Relaxed structures: K5AgSe3

Biaxial strain was applied to K5AgSe3 in the (0001) plane. Positive strain is tensile. Indices refer to the conventional cell of the ordered crystal (P-62m). The atoms and the rest of the lattice relaxed, so that the only stress is the imposed one.

K5AgSe3 (P-62m), relaxed in PBE+D3(BJ) (CP2K):
{"group": "P-62m", "cell": {"a": 8.808, "c": 4.694}, "sites": [["Ag", "1a", 0, 0, 0], ["K", "2c", "1/3", "2/3", 0], ["K", "3g", 0, 0.2735, 0.5], ["Se", "3f", 0, 0.7009, 0]]}

K5AgSe3 (P-62m), -1.5% biaxial strain in the (0001) plane, relaxed in PBEsol (VASP):
{"group": "P-62m", "cell": {"a": 8.677, "c": 4.781}, "sites": [["Ag", "1a", 0, 0, 0], ["K", "2c", "1/3", "2/3", 0], ["K", "3g", 0, 0.2687, 0.5], ["Se", "3f", 0, 0.7041, 0]]}

K5AgSe3 (P-62m), -1.5% biaxial strain in the (0001) plane, relaxed in PBE+D3(BJ) (CP2K):
{"group": "P-62m", "cell": {"a": 8.677, "c": 4.691}, "sites": [["Ag", "1a", 0, 0, 0], ["K", "2c", "1/3", "2/3", 0], ["K", "3g", 0, 0.2782, 0.5], ["Se", "3f", 0, 0.6989, 0]]}

K5AgSe3 (P-62m), -0.75% biaxial strain in the (0001) plane, relaxed in PBEsol (VASP):
{"group": "P-62m", "cell": {"a": 8.743, "c": 4.78}, "sites": [["Ag", "1a", 0, 0, 0], ["K", "2c", "1/3", "2/3", 0], ["K", "3g", 0, 0.2664, 0.5], ["Se", "3f", 0, 0.7052, 0]]}

K5AgSe3 (P-62m), -0.75% biaxial strain in the (0001) plane, relaxed in PBE+D3(BJ) (CP2K):
{"group": "P-62m", "cell": {"a": 8.743, "c": 4.693}, "sites": [["Ag", "1a", 0, 0, 0], ["K", "2c", "1/3", "2/3", 0], ["K", "3g", 0, 0.2758, 0.5], ["Se", "3f", 0, 0.6999, 0]]}

K5AgSe3 (P-62m), +0.75% biaxial strain in the (0001) plane, relaxed in PBEsol (VASP):
{"group": "P-62m", "cell": {"a": 8.875, "c": 4.778}, "sites": [["Ag", "1a", 0, 0, 0], ["K", "2c", "1/3", "2/3", 0], ["K", "3g", 0, 0.2619, 0.5], ["Se", "3f", 0, 0.7077, 0]]}

K5AgSe3 (P-62m), +0.75% biaxial strain in the (0001) plane, relaxed in PBE+D3(BJ) (CP2K):
{"group": "P-62m", "cell": {"a": 8.875, "c": 4.696}, "sites": [["Ag", "1a", 0, 0, 0], ["K", "2c", "1/3", "2/3", 0], ["K", "3g", 0, 0.2711, 0.5], ["Se", "3f", 0, 0.702, 0]]}

K5AgSe3 (P-62m), +1.5% biaxial strain in the (0001) plane, relaxed in PBEsol (VASP):
{"group": "P-62m", "cell": {"a": 8.941, "c": 4.778}, "sites": [["Ag", "1a", 0, 0, 0], ["K", "2c", "1/3", "2/3", 0], ["K", "3g", 0, 0.2596, 0.5], ["Se", "3f", 0, 0.709, 0]]}

K5AgSe3 (P-62m), +1.5% biaxial strain in the (0001) plane, relaxed in PBE+D3(BJ) (CP2K):
{"group": "P-62m", "cell": {"a": 8.941, "c": 4.698}, "sites": [["Ag", "1a", 0, 0, 0], ["K", "2c", "1/3", "2/3", 0], ["K", "3g", 0, 0.2689, 0.5], ["Se", "3f", 0, 0.7032, 0]]}

K5AgSe3 (P-62m), +1.5% biaxial strain in the (0001) plane, other dimensions held, relaxed in PBEsol (VASP):
{"group": "P-62m", "cell": {"a": 8.941, "c": 4.779}, "sites": [["Ag", "1a", 0, 0, 0], ["K", "2c", "1/3", "2/3", 0], ["K", "3g", 0, 0.2595, 0.5], ["Se", "3f", 0, 0.709, 0]]}

K5AgSe3 (P-62m), +1.5% biaxial strain in the (0001) plane, other dimensions held, relaxed in PBE+D3(BJ) (CP2K):
{"group": "P-62m", "cell": {"a": 8.941, "c": 4.694}, "sites": [["Ag", "1a", 0, 0, 0], ["K", "2c", "1/3", "2/3", 0], ["K", "3g", 0, 0.269, 0.5], ["Se", "3f", 0, 0.7032, 0]]}
